Relaxed structures from a DFT study of the etch step (*N)2(*NH)Si(SH) + H2O(g) → (*N)2Si(OH)(SH)···*NH2 (H2O adding across the Si-N back bond (to *NH)) on β-Si3N4(0001) with 6.0 NH2 and 6.0 NH per nm²

They can include metastable forms, forms that only their symmetry keeps from distorting, and reference structures, such as a clean host or a free molecule. Many lattices were held, and may come from another functional. Learned potentials proposed many of the starting structures, and made any amorphous part.

A slab (46 H, 68 N, 1 O, 1 S and 45 Si atoms), relaxed in r2SCAN+rVV10 with the first 60 atoms held:
161
Lattice="13.1581 0 0 -6.5791 11.3953 0 0 0 25" pbc="T T F"
H 10.907 0.976 6
H 6.859 1.361 6
H 1.971 1.461 6
H 4.328 4.775 6
H 0.28 5.159 6
H 8.55 5.26 6
H -2.251 8.573 6
H 6.859 8.958 6
H 1.971 9.058 6
H 4.546 1.866 6.36
H -0.657 2.727 6.36
H 9.269 3.005 6.359
H -2.033 5.664 6.36
H 5.922 6.525 6.36
H 2.689 6.803 6.359
H 4.546 9.463 6.36
H -0.657 10.323 6.36
H -3.89 10.602 6.359
N 8.772 0 7.197
Si 10.487 0.212 7.197
Si 7.731 1.379 7.197
Si 1.52 2.207 7.197
N -0.203 2.392 7.197
N 4.609 2.426 7.197
N 8.752 2.779 7.197
N 2.193 3.798 7.197
Si 3.908 4.011 7.197
Si 1.152 5.177 7.197
Si 8.099 6.006 7.197
N -1.97 6.225 7.197
N 6.376 6.191 7.197
N 2.173 6.577 7.197
N -4.386 7.597 7.197
Si -2.672 7.809 7.197
Si 7.731 8.975 7.197
Si 1.52 9.804 7.197
N -0.203 9.989 7.197
N 4.609 10.023 7.197
N -4.406 10.375 7.197
N 4.386 0 8.649
N 10.985 1.02 8.649
N 1.97 1.372 8.649
N 6.783 1.406 8.649
Si 5.059 1.591 8.649
Si -1.152 2.42 8.649
Si 9.251 3.586 8.649
N -2.193 3.799 8.649
N 4.406 4.818 8.649
N 0.203 5.205 8.649
N 8.549 5.171 8.649
Si -1.52 5.389 8.649
Si 5.427 6.218 8.649
Si 2.672 7.384 8.649
N 4.386 7.597 8.649
N -2.173 8.617 8.649
N 1.97 8.969 8.649
N 6.782 9.003 8.649
Si 5.059 9.188 8.649
Si -1.152 10.017 8.649
Si -3.908 11.183 8.649
Si 10.491 0.198 10.099
Si 7.738 1.383 10.1
Si 1.506 2.209 10.102
N -0.22 2.389 10.096
N 4.617 2.412 10.096
N 8.758 2.789 10.093
N 2.193 3.798 10.128
Si 3.914 3.998 10.1
Si 1.161 5.192 10.101
Si 8.086 6.012 10.097
N -1.962 6.212 10.094
N 6.361 6.19 10.094
N 2.183 6.593 10.097
N -4.385 7.599 10.124
Si -2.665 7.798 10.101
Si 7.739 8.987 10.102
Si 1.506 9.802 10.107
N -0.219 9.988 10.092
N 4.622 10.011 10.097
N -4.403 10.393 10.095
N 2.195 11.392 10.124
Si -1.174 2.407 11.549
Si 9.242 3.607 11.544
N 8.541 5.184 11.548
N 4.384 0 11.648
N 10.981 1.004 11.553
N 1.949 1.375 11.567
N 6.798 1.404 11.552
Si 5.081 1.583 11.554
N 10.961 3.801 11.648
N 4.41 4.802 11.552
N 0.216 5.216 11.552
Si -1.502 5.388 11.554
Si 5.416 6.206 11.554
Si 2.665 7.409 11.561
N -2.171 8.6 11.552
N 1.953 8.979 11.563
N 6.799 9.005 11.557
Si 5.081 9.183 11.557
Si -1.162 10.004 11.553
Si -3.913 11.194 11.558
N 4.388 7.598 11.654
N -0.172 2.428 12.937
N 4.582 2.462 12.933
N 8.714 2.74 12.919
N 6.423 6.202 12.936
N -2.005 6.256 12.935
N 2.172 6.525 12.939
N -0.157 10.006 12.926
N 4.593 10.064 12.937
N -4.412 10.317 12.933
Si 10.468 0.219 13.014
Si 7.717 1.354 13.023
Si 1.519 2.23 13.009
Si 3.903 4.028 13.016
Si 1.144 5.167 13.015
Si 8.119 6.01 13.01
Si -2.675 7.827 13.02
Si 7.721 8.954 13.027
Si 1.534 9.799 13.05
N 8.772 0.002 13.168
N 2.197 3.802 13.155
N -4.378 7.592 13.176
H -0.488 3.131 13.609
H -2.372 5.621 13.642
H 2.929 6.472 13.622
H 6.089 6.888 13.616
H -3.676 10.305 13.639
H 4.294 1.832 13.678
H 9.288 2.971 13.719
H 4.303 9.437 13.683
H -0.535 10.614 13.65
N 6.76 1.302 14.449
N 4.319 4.924 14.429
N 0.148 5.065 14.422
N 8.649 5.169 14.439
N -2.233 8.718 14.43
N 6.758 8.841 14.446
N 11.001 0.941 14.509
H 11.944 1.319 14.47
N 1.951 9.014 14.5
H 5.291 5.153 14.581
H -0.469 5.841 14.621
H 1.832 8.017 14.587
H -1.251 8.878 14.61
H 1.494 0.187 14.74
H 6.126 2.049 14.688
H 8.128 4.335 14.68
H 6.068 9.516 14.744
S 2.026 1.405 14.939
H 10.389 1.631 14.926
H 8.705 5.779 15.246
H 7.228 8.44 15.246
H 2.618 9.395 15.16
H 7.158 0.846 15.257
H 3.864 4.619 15.279
H 0.626 4.746 15.255
H -2.724 8.454 15.274
H 4.409 10.975 15.631
O 4.368 10.095 16.101
H 4.472 10.289 17.036

A slab (46 H, 68 N, 1 O, 1 S and 45 Si atoms), relaxed in r2SCAN+rVV10 with the first 60 atoms held:
161
Lattice="13.1581 0 0 -6.5791 11.3953 0 0 0 25" pbc="T T F"
H 10.907 0.976 6
H 6.859 1.361 6
H 1.971 1.461 6
H 4.328 4.775 6
H 0.28 5.159 6
H 8.55 5.26 6
H -2.251 8.573 6
H 6.859 8.958 6
H 1.971 9.058 6
H 4.546 1.866 6.36
H -0.657 2.727 6.36
H 9.269 3.005 6.359
H -2.033 5.664 6.36
H 5.922 6.525 6.36
H 2.689 6.803 6.359
H 4.546 9.463 6.36
H -0.657 10.323 6.36
H -3.89 10.602 6.359
N 8.772 0 7.197
Si 10.487 0.212 7.197
Si 7.731 1.379 7.197
Si 1.52 2.207 7.197
N -0.203 2.392 7.197
N 4.609 2.426 7.197
N 8.752 2.779 7.197
N 2.193 3.798 7.197
Si 3.908 4.011 7.197
Si 1.152 5.177 7.197
Si 8.099 6.006 7.197
N -1.97 6.225 7.197
N 6.376 6.191 7.197
N 2.173 6.577 7.197
N -4.386 7.597 7.197
Si -2.672 7.809 7.197
Si 7.731 8.975 7.197
Si 1.52 9.804 7.197
N -0.203 9.989 7.197
N 4.609 10.023 7.197
N -4.406 10.375 7.197
N 4.386 0 8.649
N 10.985 1.02 8.649
N 1.97 1.372 8.649
N 6.783 1.406 8.649
Si 5.059 1.591 8.649
Si -1.152 2.42 8.649
Si 9.251 3.586 8.649
N -2.193 3.799 8.649
N 4.406 4.818 8.649
N 0.203 5.205 8.649
N 8.549 5.171 8.649
Si -1.52 5.389 8.649
Si 5.427 6.218 8.649
Si 2.672 7.384 8.649
N 4.386 7.597 8.649
N -2.173 8.617 8.649
N 1.97 8.969 8.649
N 6.782 9.003 8.649
Si 5.059 9.188 8.649
Si -1.152 10.017 8.649
Si -3.908 11.183 8.649
Si 10.494 0.199 10.101
Si 7.739 1.384 10.1
Si 1.505 2.209 10.1
N -0.22 2.391 10.096
N 4.616 2.412 10.096
N 8.758 2.79 10.092
N 2.192 3.798 10.132
Si 3.914 3.999 10.102
Si 1.16 5.191 10.101
Si 8.085 6.011 10.097
N -1.96 6.213 10.093
N 6.359 6.188 10.094
N 2.182 6.592 10.096
N -4.385 7.598 10.122
Si -2.665 7.799 10.101
Si 7.738 8.986 10.103
Si 1.507 9.803 10.104
N -0.218 9.989 10.094
N 4.621 10.011 10.096
N -4.399 10.39 10.095
N 2.195 11.394 10.127
Si 9.241 3.609 11.544
N 8.537 5.182 11.547
N 10.985 1.006 11.555
N 1.951 1.372 11.56
N 6.797 1.409 11.553
Si 5.079 1.583 11.554
Si -1.173 2.41 11.551
N 10.96 3.802 11.65
N 4.407 4.802 11.556
N 0.215 5.215 11.554
Si -1.505 5.39 11.555
Si 5.416 6.207 11.556
Si 2.67 7.405 11.559
N 4.389 7.599 11.65
N -2.169 8.602 11.553
N 1.956 8.976 11.557
N 6.799 9.008 11.554
Si 5.083 9.186 11.559
Si -1.159 10.002 11.558
Si -3.911 11.189 11.56
N -2.193 11.393 11.652
N -0.168 2.443 12.938
N 4.575 2.459 12.933
N 8.723 2.738 12.921
N 6.421 6.206 12.937
N -2.01 6.258 12.937
N 2.171 6.523 12.936
N -0.15 10.004 12.935
N 4.595 10.068 12.935
N -4.426 10.335 12.944
Si 10.475 0.221 13.021
Si 7.719 1.356 13.019
Si 1.521 2.215 13.003
Si 3.901 4.026 13.021
Si 1.145 5.164 13.015
Si 8.117 6.014 13.008
Si -2.682 7.83 13.019
Si 7.712 8.963 13.032
Si 1.546 9.801 13.031
N 8.773 0.003 13.176
N 2.193 3.792 13.176
N -4.383 7.599 13.163
H -0.466 3.176 13.587
H -2.418 5.624 13.625
H 2.918 6.496 13.631
H 6.095 6.907 13.607
H -0.513 10.646 13.639
H 4.266 1.827 13.669
H 9.391 2.863 13.672
H 4.284 9.443 13.677
H -3.695 10.313 13.655
N 6.746 1.302 14.44
H 11.869 1.48 14.441
N 4.328 4.922 14.429
N 0.14 5.077 14.419
N 8.667 5.177 14.427
N -2.248 8.727 14.425
N 6.739 8.809 14.439
N 2.103 8.989 14.434
N 10.982 0.989 14.491
H 6.115 2.062 14.645
H 8.219 4.292 14.623
H 5.298 5.17 14.564
H -0.517 5.832 14.564
H 1.81 8.046 14.638
H -1.271 8.909 14.606
S 2.035 1.153 14.837
H 6.132 9.542 14.789
H 10.303 1.522 15.015
H 7.235 8.4 15.22
H 7.189 0.938 15.272
H 3.886 4.631 15.29
H 0.63 4.846 15.274
H 8.661 5.761 15.255
H -2.751 8.492 15.269
H 2.288 9.534 15.264
H 2.142 2.325 15.494
H 4.924 11.187 15.77
O 5.256 10.557 16.455
H 6.109 10.928 16.703

A slab (46 H, 68 N, 1 O, 1 S and 45 Si atoms), relaxed in r2SCAN+rVV10 with the first 60 atoms held:
161
Lattice="13.1581 0 0 -6.5791 11.3953 0 0 0 25" pbc="T T F"
H 10.907 0.976 6
H 6.859 1.361 6
H 1.971 1.461 6
H 4.328 4.775 6
H 0.28 5.159 6
H 8.55 5.26 6
H -2.251 8.573 6
H 6.859 8.958 6
H 1.971 9.058 6
H 4.546 1.866 6.36
H -0.657 2.727 6.36
H 9.269 3.005 6.359
H -2.033 5.664 6.36
H 5.922 6.525 6.36
H 2.689 6.803 6.359
H 4.546 9.463 6.36
H -0.657 10.323 6.36
H -3.89 10.602 6.359
N 8.772 0 7.197
Si 10.487 0.212 7.197
Si 7.731 1.379 7.197
Si 1.52 2.207 7.197
N -0.203 2.392 7.197
N 4.609 2.426 7.197
N 8.752 2.779 7.197
N 2.193 3.798 7.197
Si 3.908 4.011 7.197
Si 1.152 5.177 7.197
Si 8.099 6.006 7.197
N -1.97 6.225 7.197
N 6.376 6.191 7.197
N 2.173 6.577 7.197
N -4.386 7.597 7.197
Si -2.672 7.809 7.197
Si 7.731 8.975 7.197
Si 1.52 9.804 7.197
N -0.203 9.989 7.197
N 4.609 10.023 7.197
N -4.406 10.375 7.197
N 4.386 0 8.649
N 10.985 1.02 8.649
N 1.97 1.372 8.649
N 6.783 1.406 8.649
Si 5.059 1.591 8.649
Si -1.152 2.42 8.649
Si 9.251 3.586 8.649
N -2.193 3.799 8.649
N 4.406 4.818 8.649
N 0.203 5.205 8.649
N 8.549 5.171 8.649
Si -1.52 5.389 8.649
Si 5.427 6.218 8.649
Si 2.672 7.384 8.649
N 4.386 7.597 8.649
N -2.173 8.617 8.649
N 1.97 8.969 8.649
N 6.782 9.003 8.649
Si 5.059 9.188 8.649
Si -1.152 10.017 8.649
Si -3.908 11.183 8.649
Si 10.491 0.198 10.099
Si 7.738 1.383 10.1
Si 1.506 2.209 10.102
N -0.22 2.389 10.096
N 4.617 2.412 10.096
N 8.758 2.789 10.094
N 2.193 3.798 10.128
Si 3.914 3.998 10.1
Si 1.161 5.192 10.101
Si 8.086 6.012 10.098
N -1.962 6.212 10.094
N 6.361 6.19 10.093
N 2.182 6.593 10.097
N -4.385 7.599 10.125
Si -2.665 7.798 10.101
Si 7.738 8.987 10.102
Si 1.506 9.802 10.107
N -0.219 9.988 10.092
N 4.622 10.011 10.097
N -4.403 10.393 10.095
N 2.195 11.392 10.124
Si -1.174 2.408 11.549
Si 9.242 3.608 11.545
N 8.541 5.184 11.549
N 4.384 0 11.647
N 10.981 1.004 11.553
N 1.949 1.375 11.567
N 6.798 1.403 11.552
Si 5.081 1.583 11.554
N 10.961 3.801 11.649
N 4.41 4.802 11.552
N 0.216 5.215 11.552
Si -1.502 5.388 11.554
Si 5.416 6.206 11.554
Si 2.665 7.409 11.561
N -2.172 8.601 11.552
N 1.954 8.98 11.563
N 6.799 9.005 11.557
Si 5.081 9.183 11.557
Si -1.163 10.004 11.553
Si -3.912 11.194 11.558
N 4.388 7.598 11.654
N -0.171 2.428 12.937
N 4.582 2.462 12.933
N 8.713 2.74 12.919
N 6.423 6.202 12.936
N -2.004 6.257 12.936
N 2.171 6.525 12.939
N -0.158 10.006 12.926
N 4.593 10.064 12.937
N -4.412 10.316 12.932
Si 10.468 0.219 13.014
Si 7.717 1.354 13.023
Si 1.519 2.23 13.009
Si 3.904 4.028 13.016
Si 1.144 5.167 13.016
Si 8.119 6.01 13.01
Si -2.675 7.828 13.02
Si 7.721 8.954 13.027
Si 1.533 9.8 13.049
N 8.773 0.002 13.167
N 2.198 3.802 13.154
N -4.378 7.592 13.175
H -0.487 3.13 13.609
H -2.368 5.622 13.643
H 2.926 6.476 13.624
H 6.088 6.887 13.616
H -3.677 10.306 13.639
H 4.296 1.833 13.679
H 9.28 2.978 13.722
H 4.303 9.437 13.682
H -0.535 10.613 13.65
N 6.761 1.302 14.45
N 4.32 4.925 14.428
N 0.148 5.063 14.422
N 8.648 5.17 14.44
N -2.235 8.719 14.43
N 6.758 8.84 14.446
N 11.003 0.94 14.509
H 11.947 1.315 14.468
N 1.949 9.015 14.5
H 5.292 5.153 14.581
H -0.467 5.839 14.626
H 1.823 8.019 14.592
H -1.254 8.879 14.614
H 1.489 0.188 14.739
H 6.126 2.047 14.691
H 8.121 4.34 14.685
H 6.067 9.514 14.744
S 2.026 1.404 14.938
H 10.394 1.635 14.923
H 8.71 5.782 15.245
H 7.229 8.44 15.246
H 2.621 9.395 15.158
H 7.157 0.841 15.255
H 3.863 4.622 15.279
H 0.623 4.734 15.254
H -2.731 8.461 15.273
H 4.408 10.972 15.627
O 4.367 10.09 16.094
H 4.468 10.282 17.03

A slab (46 H, 68 N, 1 O, 1 S and 45 Si atoms), relaxed in r2SCAN+rVV10 with the first 60 atoms held:
161
Lattice="13.1581 0 0 -6.5791 11.3953 0 0 0 25" pbc="T T F"
H 10.907 0.976 6
H 6.859 1.361 6
H 1.971 1.461 6
H 4.328 4.775 6
H 0.28 5.159 6
H 8.55 5.26 6
H -2.251 8.573 6
H 6.859 8.958 6
H 1.971 9.058 6
H 4.546 1.866 6.36
H -0.657 2.727 6.36
H 9.269 3.005 6.359
H -2.033 5.664 6.36
H 5.922 6.525 6.36
H 2.689 6.803 6.359
H 4.546 9.463 6.36
H -0.657 10.323 6.36
H -3.89 10.602 6.359
N 8.772 0 7.197
Si 10.487 0.212 7.197
Si 7.731 1.379 7.197
Si 1.52 2.207 7.197
N -0.203 2.392 7.197
N 4.609 2.426 7.197
N 8.752 2.779 7.197
N 2.193 3.798 7.197
Si 3.908 4.011 7.197
Si 1.152 5.177 7.197
Si 8.099 6.006 7.197
N -1.97 6.225 7.197
N 6.376 6.191 7.197
N 2.173 6.577 7.197
N -4.386 7.597 7.197
Si -2.672 7.809 7.197
Si 7.731 8.975 7.197
Si 1.52 9.804 7.197
N -0.203 9.989 7.197
N 4.609 10.023 7.197
N -4.406 10.375 7.197
N 4.386 0 8.649
N 10.985 1.02 8.649
N 1.97 1.372 8.649
N 6.783 1.406 8.649
Si 5.059 1.591 8.649
Si -1.152 2.42 8.649
Si 9.251 3.586 8.649
N -2.193 3.799 8.649
N 4.406 4.818 8.649
N 0.203 5.205 8.649
N 8.549 5.171 8.649
Si -1.52 5.389 8.649
Si 5.427 6.218 8.649
Si 2.672 7.384 8.649
N 4.386 7.597 8.649
N -2.173 8.617 8.649
N 1.97 8.969 8.649
N 6.782 9.003 8.649
Si 5.059 9.188 8.649
Si -1.152 10.017 8.649
Si -3.908 11.183 8.649
Si 10.504 0.195 10.108
Si 7.739 1.378 10.098
Si 1.52 2.193 10.147
N -0.219 2.403 10.108
N 4.618 2.411 10.091
N 8.752 2.785 10.086
N 2.191 3.788 10.114
Si 3.908 3.995 10.096
Si 1.161 5.177 10.095
Si 8.074 6.01 10.099
N -1.967 6.223 10.081
N 6.352 6.183 10.099
N 2.176 6.586 10.089
N 8.769 7.597 10.131
Si -2.67 7.803 10.098
Si 7.74 8.991 10.099
Si 1.509 9.799 10.104
N -0.215 9.988 10.092
N 4.63 10.009 10.099
N -4.393 10.387 10.092
N 2.205 11.391 10.137
Si 5.081 1.586 11.549
Si -1.228 2.451 11.502
Si 9.211 3.611 11.537
N 0.203 5.203 11.541
Si -1.511 5.403 11.531
Si 2.671 7.39 11.55
N 11.011 1.001 11.58
N 1.913 1.355 11.625
N 6.802 1.407 11.551
N 10.92 3.829 11.587
N 4.379 4.791 11.553
N 8.502 5.173 11.552
Si 5.4 6.18 11.561
N 4.389 7.585 11.639
N -2.158 8.587 11.556
N 1.95 8.963 11.555
N 6.806 9.012 11.559
Si 5.084 9.167 11.556
Si -1.162 10.002 11.552
Si -3.909 11.198 11.557
N -2.188 11.394 11.634
N 4.591 2.458 12.921
N 8.752 2.718 12.919
N -2.012 6.235 12.93
N 6.405 6.2 12.946
N 2.184 6.502 12.923
N -0.158 10.014 12.935
N 4.547 10.016 12.932
N -4.319 10.241 12.924
Si 10.479 0.189 13.034
Si 7.721 1.355 13.017
N -0.335 2.66 13.032
Si 3.813 3.978 12.993
Si 1.168 5.139 12.992
Si 8.097 5.983 13.026
Si -2.673 7.803 13.016
Si 7.745 8.912 13.01
Si 1.535 9.796 13.019
N 2.107 3.709 13.094
Si 1.386 2.018 13.231
N 8.783 7.555 13.186
N 2.193 11.391 13.178
H -0.453 3.62 13.397
H -2.415 5.597 13.616
H 2.94 6.435 13.61
H 6.059 6.866 13.638
H 4.115 9.381 13.605
H -3.549 10.171 13.592
H -0.499 10.694 13.616
H 4.258 1.837 13.657
H -0.921 2.121 13.699
H 9.441 2.813 13.658
H -5.446 11.249 13.71
O 0.531 0.621 13.777
N 6.741 1.295 14.431
N 4.227 4.903 14.4
N 0.155 5.099 14.395
N 8.653 5.138 14.432
N -2.225 8.697 14.424
N 6.737 8.884 14.408
N 2.098 8.96 14.416
N 11.012 1.007 14.467
H 5.213 5.095 14.525
H 1.812 8 14.549
H -1.246 8.915 14.548
H 6.07 9.639 14.501
H 6.06 2.018 14.61
H 8.231 4.237 14.614
H -0.455 5.878 14.594
H 11.918 0.697 14.815
H 10.338 1.112 15.212
S 2.462 1.978 15.235
H 3.828 4.521 15.25
H 0.581 4.703 15.223
H 7.181 0.963 15.277
H 8.63 5.71 15.268
H -2.653 8.386 15.286
H 7.23 8.725 15.277
H 2.083 9.484 15.281
H 2.112 0.772 15.713

A slab (46 H, 68 N, 1 O, 1 S and 45 Si atoms), relaxed in r2SCAN+rVV10 with the first 60 atoms held:
161
Lattice="13.1581 0 0 -6.5791 11.3953 0 0 0 25" pbc="T T F"
H 10.907 0.976 6
H 6.859 1.361 6
H 1.971 1.461 6
H 4.328 4.775 6
H 0.28 5.159 6
H 8.55 5.26 6
H -2.251 8.573 6
H 6.859 8.958 6
H 1.971 9.058 6
H 4.546 1.866 6.36
H -0.657 2.727 6.36
H 9.269 3.005 6.359
H -2.033 5.664 6.36
H 5.922 6.525 6.36
H 2.689 6.803 6.359
H 4.546 9.463 6.36
H -0.657 10.323 6.36
H -3.89 10.602 6.359
N 8.772 0 7.197
Si 10.487 0.212 7.197
Si 7.731 1.379 7.197
Si 1.52 2.207 7.197
N -0.203 2.392 7.197
N 4.609 2.426 7.197
N 8.752 2.779 7.197
N 2.193 3.798 7.197
Si 3.908 4.011 7.197
Si 1.152 5.177 7.197
Si 8.099 6.006 7.197
N -1.97 6.225 7.197
N 6.376 6.191 7.197
N 2.173 6.577 7.197
N -4.386 7.597 7.197
Si -2.672 7.809 7.197
Si 7.731 8.975 7.197
Si 1.52 9.804 7.197
N -0.203 9.989 7.197
N 4.609 10.023 7.197
N -4.406 10.375 7.197
N 4.386 0 8.649
N 10.985 1.02 8.649
N 1.97 1.372 8.649
N 6.783 1.406 8.649
Si 5.059 1.591 8.649
Si -1.152 2.42 8.649
Si 9.251 3.586 8.649
N -2.193 3.799 8.649
N 4.406 4.818 8.649
N 0.203 5.205 8.649
N 8.549 5.171 8.649
Si -1.52 5.389 8.649
Si 5.427 6.218 8.649
Si 2.672 7.384 8.649
N 4.386 7.597 8.649
N -2.173 8.617 8.649
N 1.97 8.969 8.649
N 6.782 9.003 8.649
Si 5.059 9.188 8.649
Si -1.152 10.017 8.649
Si -3.908 11.183 8.649
Si 10.505 0.195 10.109
Si 7.739 1.379 10.098
Si 1.52 2.193 10.146
N -0.218 2.403 10.108
N 4.618 2.412 10.09
N 8.753 2.785 10.087
N 2.191 3.789 10.116
Si 3.908 3.994 10.096
Si 1.16 5.178 10.095
Si 8.074 6.009 10.1
N -1.967 6.222 10.08
N 6.351 6.18 10.099
N 2.176 6.586 10.088
N 8.769 7.597 10.13
Si -2.67 7.803 10.099
Si 7.74 8.99 10.099
Si 1.508 9.801 10.103
N -0.215 9.989 10.092
N 4.629 10.009 10.099
N -4.394 10.388 10.092
N 2.205 11.392 10.138
Si 5.081 1.588 11.548
Si -1.225 2.45 11.505
Si 9.213 3.61 11.538
N 0.202 5.203 11.542
Si -1.512 5.404 11.532
Si 2.669 7.391 11.547
N 4.391 0.001 11.634
N 11.013 1 11.582
N 1.918 1.359 11.623
N 6.803 1.411 11.552
N 10.922 3.829 11.588
N 4.379 4.787 11.556
N 8.503 5.172 11.553
Si 5.4 6.178 11.563
N 4.387 7.582 11.638
N -2.159 8.588 11.555
N 1.951 8.965 11.555
N 6.804 9.008 11.557
Si 5.083 9.164 11.554
Si -1.163 10.002 11.552
Si -3.909 11.198 11.557
N 4.583 2.454 12.924
N 8.755 2.718 12.922
N -2.013 6.238 12.927
N 6.406 6.196 12.947
N 2.182 6.504 12.92
N -0.157 10.016 12.934
N 4.546 10.012 12.929
N -4.327 10.241 12.919
Si 10.482 0.186 13.035
Si 7.725 1.355 13.018
N -0.327 2.662 13.032
Si 3.809 3.977 12.995
Si 1.163 5.142 12.994
Si 8.098 5.984 13.026
Si -2.675 7.808 13.018
Si 7.743 8.912 13.009
Si 1.535 9.797 13.018
N 2.105 3.714 13.114
Si 1.406 2.022 13.231
N 8.782 7.557 13.183
N 2.195 11.391 13.18
H -0.452 3.622 13.391
H 4.226 1.803 13.623
H -2.418 5.602 13.614
H 2.94 6.448 13.602
H 6.061 6.865 13.638
H 4.12 9.376 13.604
H -3.577 10.205 13.611
H -0.503 10.688 13.619
H -0.908 2.124 13.702
H 9.452 2.801 13.656
H -5.46 11.248 13.705
O 0.529 0.63 13.778
N 6.74 1.299 14.428
N 4.234 4.909 14.393
N 0.15 5.112 14.396
N 8.656 5.145 14.434
N -2.227 8.696 14.424
N 6.736 8.883 14.408
N 2.096 8.959 14.417
N 11.016 0.995 14.472
H 6.072 9.642 14.495
H 6.055 2.022 14.591
H 8.249 4.239 14.621
H 5.212 5.1 14.559
H -0.469 5.886 14.588
H 1.793 8.004 14.553
H -1.252 8.918 14.566
H 11.934 0.693 14.799
H 10.351 1.047 15.231
S 2.432 1.633 15.224
H 0.559 4.71 15.229
H 3.741 4.695 15.249
H 7.174 0.978 15.281
H 8.639 5.72 15.268
H -2.687 8.433 15.284
H 7.243 8.753 15.274
H 2.077 9.487 15.28
H 3.336 2.619 15.378

A slab (46 H, 68 N, 1 O, 1 S and 45 Si atoms), relaxed in r2SCAN+rVV10 with the first 60 atoms held:
161
Lattice="13.1581 0 0 -6.5791 11.3953 0 0 0 25" pbc="T T F"
H 10.907 0.976 6
H 6.859 1.361 6
H 1.971 1.461 6
H 4.328 4.775 6
H 0.28 5.159 6
H 8.55 5.26 6
H -2.251 8.573 6
H 6.859 8.958 6
H 1.971 9.058 6
H 4.546 1.866 6.36
H -0.657 2.727 6.36
H 9.269 3.005 6.359
H -2.033 5.664 6.36
H 5.922 6.525 6.36
H 2.689 6.803 6.359
H 4.546 9.463 6.36
H -0.657 10.323 6.36
H -3.89 10.602 6.359
N 8.772 0 7.197
Si 10.487 0.212 7.197
Si 7.731 1.379 7.197
Si 1.52 2.207 7.197
N -0.203 2.392 7.197
N 4.609 2.426 7.197
N 8.752 2.779 7.197
N 2.193 3.798 7.197
Si 3.908 4.011 7.197
Si 1.152 5.177 7.197
Si 8.099 6.006 7.197
N -1.97 6.225 7.197
N 6.376 6.191 7.197
N 2.173 6.577 7.197
N -4.386 7.597 7.197
Si -2.672 7.809 7.197
Si 7.731 8.975 7.197
Si 1.52 9.804 7.197
N -0.203 9.989 7.197
N 4.609 10.023 7.197
N -4.406 10.375 7.197
N 4.386 0 8.649
N 10.985 1.02 8.649
N 1.97 1.372 8.649
N 6.783 1.406 8.649
Si 5.059 1.591 8.649
Si -1.152 2.42 8.649
Si 9.251 3.586 8.649
N -2.193 3.799 8.649
N 4.406 4.818 8.649
N 0.203 5.205 8.649
N 8.549 5.171 8.649
Si -1.52 5.389 8.649
Si 5.427 6.218 8.649
Si 2.672 7.384 8.649
N 4.386 7.597 8.649
N -2.173 8.617 8.649
N 1.97 8.969 8.649
N 6.782 9.003 8.649
Si 5.059 9.188 8.649
Si -1.152 10.017 8.649
Si -3.908 11.183 8.649
Si 10.505 0.195 10.107
Si 7.738 1.378 10.097
Si 1.518 2.191 10.148
N -0.22 2.405 10.107
N 4.616 2.411 10.091
N 8.754 2.782 10.085
N 2.191 3.786 10.117
Si 3.907 3.995 10.096
Si 1.161 5.177 10.096
Si 8.074 6.01 10.1
N -1.968 6.221 10.079
N 6.351 6.184 10.1
N 2.178 6.585 10.09
N 8.771 7.596 10.132
Si -2.667 7.803 10.1
Si 7.742 8.988 10.1
Si 1.509 9.8 10.104
N -0.214 9.989 10.092
N 4.631 10.01 10.101
N -4.394 10.386 10.087
N 2.206 11.391 10.139
Si 5.08 1.585 11.548
Si -1.231 2.461 11.498
Si 9.209 3.61 11.536
N 0.202 5.203 11.54
Si -1.513 5.41 11.533
N 4.393 0.001 11.627
N 11.017 1.002 11.581
N 1.89 1.339 11.629
N 6.802 1.41 11.55
N 10.917 3.834 11.587
N 4.379 4.79 11.554
N 8.496 5.168 11.552
Si 5.401 6.18 11.564
Si 2.671 7.391 11.552
N 4.389 7.588 11.645
N -2.146 8.579 11.554
N 1.955 8.966 11.556
N 6.808 9.009 11.561
Si 5.088 9.166 11.556
Si -1.164 9.999 11.553
Si -3.904 11.185 11.555
N 4.581 2.451 12.923
N 8.753 2.712 12.915
N -2.015 6.24 12.928
N 2.184 6.502 12.924
N -0.158 10.01 12.935
N 4.583 10.043 12.934
N -4.297 10.193 12.87
Si 10.466 0.198 13.034
Si 7.717 1.355 13.017
N -0.33 2.659 13.025
Si 3.812 3.976 12.994
Si 1.167 5.138 12.99
Si 8.094 5.972 13.029
N 6.402 6.195 12.95
Si -2.679 7.815 13.021
Si 7.759 8.908 13.016
Si 1.534 9.792 13.021
N 2.108 3.708 13.089
H -6.236 11.389 13.101
Si 1.393 2.01 13.236
N 8.781 7.538 13.193
N 2.187 11.389 13.177
H -0.445 3.622 13.389
H -2.415 5.601 13.614
H 2.938 6.436 13.612
H 6.059 6.866 13.639
H 4.211 9.409 13.642
H -0.512 10.668 13.63
H 4.252 1.829 13.659
H -0.916 2.129 13.697
H 9.425 2.832 13.666
H -3.69 10.329 13.674
O 0.584 0.579 13.828
N 6.741 1.305 14.433
N 4.226 4.898 14.402
N 0.151 5.096 14.389
N 8.642 5.12 14.436
N -2.216 8.675 14.444
N 6.759 8.869 14.426
N 2.103 8.963 14.419
N 10.998 1.014 14.47
H 5.21 5.098 14.528
H 6.066 2.035 14.612
H 8.202 4.23 14.631
H -0.465 5.871 14.582
H 1.819 8.003 14.558
H -1.231 8.86 14.576
H 6.181 9.682 14.594
H 11.897 0.711 14.836
H 10.316 1.133 15.206
H 0.57 4.699 15.221
H 7.177 0.968 15.279
S 2.364 2.007 15.251
H 3.824 4.522 15.253
H 8.639 5.7 15.266
H -2.648 8.347 15.298
H 7.286 8.648 15.262
H 2.088 9.49 15.282
H 2.051 0.777 15.69
